Relaxed crystal structures

Mn3FeGe4 (R3), relaxed in r2SCAN:
{"group": "R3", "cell": {"a": 6.79, "c": 8.179}, "sites": [["Mn", "9b", 0.0197, 0.7582, 0], ["Fe", "3a", 0, 0, 0.5092], ["Ge", "3a", 0, 0, 0.2209], ["Ge", "9b", 0.1064, 0.397, 0.4285]]}
